Relaxed structures from a DFT study of a vacancy of As next to a vacancy of Ga in InGaAs2 (P-4m2); In and Ga in alternate (001) planes (the real alloy is mostly random)

They can include metastable forms, forms that only their symmetry keeps from distorting, and reference structures, such as a clean host or a free molecule. Many lattices were held, and may come from another functional. Learned potentials proposed many of the starting structures, and made any amorphous part.

A supercell with the defect (107 As, 53 Ga and 54 In atoms), relaxed in r2SCAN:
214
Lattice="12.459 -12.459 0 12.459 12.459 0 0 0 17.7673" pbc="T T T"
In 8.282 -8.257 0.024
In 12.465 -4.156 0.024
In 16.62 -4.178 0.021
In 4.16 -4.116 0.023
In 8.315 0.02 -0.001
In 12.461 0.001 0
In 16.609 -0.007 0.005
In 20.741 -0.041 0.023
In 12.462 4.162 -0.001
In 16.61 4.172 0.006
In 12.464 8.32 0.023
In 4.25 0.134 0.144
In 4.257 4.038 0.133
As 8.269 -6.192 1.612
As 16.612 -6.239 1.618
As 4.151 -2.053 1.622
As 8.303 -2.058 1.614
As 12.459 -2.074 1.619
As 16.603 -2.08 1.608
As 20.727 -2.107 1.609
As 8.314 2.082 1.613
As 12.455 2.081 1.607
As 16.574 2.081 1.599
As 20.672 2.079 1.589
As 8.305 6.22 1.612
As 12.46 6.237 1.617
As 16.604 6.244 1.609
As 12.484 -6.239 1.695
As 12.483 10.403 1.696
As 3.976 2.094 1.812
Ga 10.33 -6.232 2.948
Ga 22.787 -2.074 2.946
Ga 6.166 2.076 2.874
Ga 6.22 -2.054 2.972
Ga 10.374 -2.079 2.965
Ga 14.537 -2.077 2.975
Ga 18.657 -2.09 2.982
Ga 10.377 2.076 2.957
Ga 14.513 2.074 2.973
Ga 18.6 2.075 2.992
Ga 6.221 6.206 2.97
Ga 10.375 6.231 2.964
Ga 14.537 6.226 2.976
Ga 18.658 6.241 2.984
Ga 14.609 -6.311 3.105
Ga 2.148 -2.002 3.112
Ga 22.349 2.078 3.319
As 14.525 -8.515 4.104
As 2.053 0.201 4.112
As 10.392 -4.164 4.318
As 18.682 -4.164 4.322
As 6.224 -4.142 4.324
As 14.541 -4.145 4.318
As 6.207 0.022 4.309
As 10.373 -0.001 4.318
As 14.526 0.001 4.322
As 18.679 -0.006 4.331
As 6.211 4.133 4.309
As 14.527 4.148 4.322
As 10.375 4.155 4.318
As 18.68 4.158 4.331
As 10.393 8.319 4.316
As 14.54 8.291 4.321
As 10.42 -8.279 4.367
As 22.878 -0.025 4.365
In 16.493 -8.316 5.812
In 4.03 0.012 5.812
In 12.644 -8.3 5.879
In 12.475 -4.164 5.932
In 16.607 -4.168 5.94
In 4.149 -4.134 5.941
In 8.305 -4.137 5.918
In 0.179 -0.006 5.886
In 8.272 0.009 5.905
In 12.444 0.001 5.927
In 16.596 -0.003 5.939
In 8.274 4.154 5.905
In 12.445 4.159 5.928
In 16.597 4.162 5.939
In 8.305 8.299 5.915
In 12.473 8.321 5.933
In 8.289 -8.288 5.958
In 20.749 -0.009 5.957
As 12.472 -10.38 7.499
As 16.608 -6.271 7.501
As 8.308 -6.206 7.543
As 12.46 -6.246 7.524
As 8.306 -2.064 7.527
As 12.457 -2.077 7.531
As 16.61 -2.081 7.538
As 20.767 -2.093 7.54
As 4.148 -2.031 7.503
As 4.144 2.078 7.473
As 8.303 2.082 7.522
As 12.456 2.08 7.533
As 16.61 2.079 7.538
As 20.767 2.079 7.543
As 8.307 6.226 7.526
As 12.456 6.236 7.532
As 16.611 6.239 7.54
As 12.459 10.399 7.529
Ga 2.09 2.073 8.846
Ga 6.203 2.074 8.841
Ga 10.414 -10.384 8.863
Ga 10.397 -6.233 8.881
Ga 14.545 -6.232 8.866
Ga 2.087 -2.081 8.868
Ga 6.216 -2.066 8.862
Ga 10.38 -2.077 8.881
Ga 14.531 -2.082 8.887
Ga 18.684 -2.081 8.888
Ga 10.372 2.074 8.877
Ga 14.53 2.074 8.888
Ga 18.684 2.074 8.892
Ga 6.216 6.214 8.86
Ga 10.38 6.225 8.881
Ga 14.531 6.229 8.887
Ga 18.685 6.23 8.89
Ga 10.395 10.381 8.883
As 10.39 -8.312 10.23
As 14.545 -8.312 10.22
As 10.389 -4.156 10.237
As 14.538 -4.16 10.234
As 18.69 -4.164 10.226
As 6.23 -4.145 10.228
As 2.087 0.001 10.221
As 6.23 0.007 10.222
As 10.382 -0.001 10.236
As 14.536 -0.002 10.24
As 18.688 -0.003 10.243
As 22.849 0.003 10.229
As 6.23 4.143 10.221
As 10.382 4.151 10.236
As 14.536 4.152 10.24
As 18.688 4.153 10.243
As 10.389 8.304 10.237
As 14.538 8.307 10.236
In 8.318 -8.302 11.833
In 12.476 -8.291 11.821
In 4.157 -4.154 11.835
In 12.466 -4.151 11.842
In 8.308 -4.135 11.833
In 16.617 -4.146 11.832
In 0.016 -0.01 11.819
In 4.158 0.01 11.828
In 8.301 0.008 11.834
In 12.457 0.003 11.843
In 16.609 0.001 11.85
In 20.776 0.004 11.832
In 4.158 4.148 11.826
In 8.301 4.151 11.833
In 12.457 4.157 11.843
In 8.307 8.294 11.83
In 12.466 8.311 11.843
In 16.61 4.16 11.85
As 12.473 -10.381 13.424
As 8.299 -6.222 13.44
As 16.634 -6.228 13.433
As 4.175 -2.072 13.436
As 20.758 -2.079 13.437
As 8.311 2.08 13.448
As 20.77 2.079 13.45
As 8.313 6.228 13.449
As 12.471 -6.233 13.457
As 8.311 -2.068 13.451
As 12.467 -2.076 13.451
As 16.613 -2.078 13.455
As 4.167 2.08 13.45
As 12.466 2.08 13.451
As 16.618 2.08 13.457
As 12.467 6.237 13.451
As 16.614 6.237 13.458
As 12.471 10.392 13.457
Ga 10.408 -10.385 14.758
Ga 6.23 -6.221 14.81
Ga 10.375 -6.202 14.781
Ga 14.57 -6.218 14.791
Ga 2.111 -2.089 14.792
Ga 6.239 -2.067 14.813
Ga 10.391 -2.073 14.801
Ga 14.536 -2.084 14.811
Ga 18.689 -2.087 14.807
Ga 2.075 2.075 14.777
Ga 6.245 2.075 14.821
Ga 10.388 2.074 14.801
Ga 14.539 2.075 14.808
Ga 18.694 2.075 14.808
Ga 6.24 6.219 14.808
Ga 10.392 6.223 14.8
Ga 14.536 6.235 14.812
Ga 10.374 10.351 14.778
As 10.342 -8.321 16.146
As 22.8 0.009 16.142
As 14.676 -8.32 16.154
As 10.392 -4.152 16.167
As 14.543 -4.161 16.174
As 18.683 -4.159 16.158
As 6.224 -4.147 16.162
As 2.217 0.013 16.155
As 6.228 -0.001 16.169
As 10.391 -0.001 16.157
As 14.539 -0.003 16.16
As 18.689 -0.001 16.159
As 6.236 4.156 16.163
As 10.393 4.153 16.156
As 14.541 4.156 16.161
As 18.69 4.153 16.161
As 10.392 8.303 16.166
As 14.543 8.314 16.174
In 12.515 -7.906 17.495
In 12.514 12.064 17.493
In 8.302 -4.114 17.761
In 8.318 4.142 17.764
In 8.302 8.274 17.758
